Relaxed surfaces of ZrNb7In20 (Pmm2)

Miller indices refer to the conventional cell with roughly a = 3.0 Å, b = 14.3 Å, c = 14.3 Å. A slab's termination, or an adsorbate's site, needn't be the most stable one. Unless it was free, the lattice is the bulk crystal's, which may come from another functional.

A (113) slab (80 In, 28 Nb and 4 Zr atoms), relaxed in r2SCAN with the first 59 atoms held:
112
Lattice="14.6261 0 0 -1.8353 16.794 0 0 0 24.9755" pbc="T T F"
In 7.52 12.008 6.18
In 11.337 1.242 6.501
In 3.12 9.589 6.567
In 10.615 5.739 6.916
In 2.508 14.042 6.943
In 13.597 6.727 7.025
In 5.434 15.078 6.975
In 14.291 0.965 7.092
In 6.084 9.31 7.078
In 7.876 4.061 7.192
In -0.278 12.318 7.186
Nb 12.785 3.791 7.254
Nb 4.704 12.089 7.275
Zr -0.257 15.348 7.393
In 8.595 15.343 7.45
In 2.153 6.972 7.533
Nb 7.934 7.049 7.609
In 9.186 9.647 7.56
In 2.802 1.286 7.669
In 5.711 2.145 7.745
Nb 8.425 1.038 7.775
Nb 0.193 9.401 7.806
In 12.089 10.548 7.807
Nb 9.752 12.579 8.127
Nb 3.425 4.25 8.181
In 0.637 4.53 8.43
In 5.163 6.524 8.449
In 11.527 14.84 8.482
In 10.462 2.966 8.685
In 2.273 11.335 8.699
In 6.979 13.091 8.772
Nb 12.404 5.058 9.531
Nb 4.201 13.455 9.538
In 10.102 7.02 9.555
In 13.001 8.073 9.62
In 1.905 15.364 9.596
In 4.803 16.474 9.625
In 13.572 2.255 9.745
In 5.394 10.614 9.781
Nb 7.313 8.286 9.887
Zr -0.918 16.695 9.88
In 7.619 5.341 9.977
In -0.612 13.671 10.018
Nb 7.925 2.375 10.079
Nb -0.306 10.74 10.099
In 9.823 0.028 10.192
In 1.625 8.428 10.198
In 2.277 2.619 10.338
In 5.157 3.681 10.392
Nb 2.833 5.611 10.431
In 8.62 10.966 10.355
In 11.512 12.028 10.413
Nb 9.201 14.001 10.428
In 0 6.091 11.234
In 4.524 8.009 11.167
In 6.395 14.477 11.241
In 10.885 16.345 11.195
In 10.081 4.219 11.269
In 1.89 12.575 11.304
Nb 11.752 6.676 12.03
In 3.085 0.127 12.125
In 9.429 8.547 12.113
Nb 3.563 15.052 12.061
In 6.103 1.201 12.177
In 12.437 9.623 12.186
Zr 0.317 1.431 12.349
In 12.962 3.854 12.405
Nb 6.692 9.87 12.362
In 4.78 12.198 12.354
In 6.975 6.879 12.495
In -1.218 15.215 12.523
Nb 7.306 3.918 12.56
Nb -0.945 12.289 12.583
In 9.241 1.56 12.75
In 1.007 9.972 12.756
In 8.019 12.528 12.85
In 1.61 4.181 12.941
In 4.522 5.154 12.896
Nb 2.244 7.187 12.878
In 10.913 13.547 12.902
Nb 8.604 15.582 12.888
In -0.569 7.465 13.686
In 12.368 0.873 13.789
In 4.176 9.253 13.79
In 9.459 5.758 13.98
In 1.255 14.067 14.042
In 5.779 16.033 14.062
Nb 3.012 16.392 14.31
Nb 11.246 8.036 14.353
In 2.575 1.693 14.746
In 8.937 10.076 14.711
Nb 6.243 11.161 14.682
In 5.502 2.537 14.832
Nb 6.69 5.163 14.858
In 11.824 10.954 14.937
Nb 13.072 13.537 14.867
Zr -0.274 2.901 14.953
In 4.244 13.653 14.995
In 12.348 5.356 15.123
Nb 10.083 0.02 15.207
Nb 1.757 8.499 15.192
In 8.534 2.979 15.327
In 6.771 8.152 15.272
In -1.391 16.481 15.281
In 0.303 11.311 15.422
In 3.988 6.524 15.479
In 7.448 13.863 15.458
In 10.422 14.887 15.506
In 0.992 5.654 15.61
In 3.227 11.068 15.835
In 11.398 2.599 16.035
In 13.543 8.61 16.257
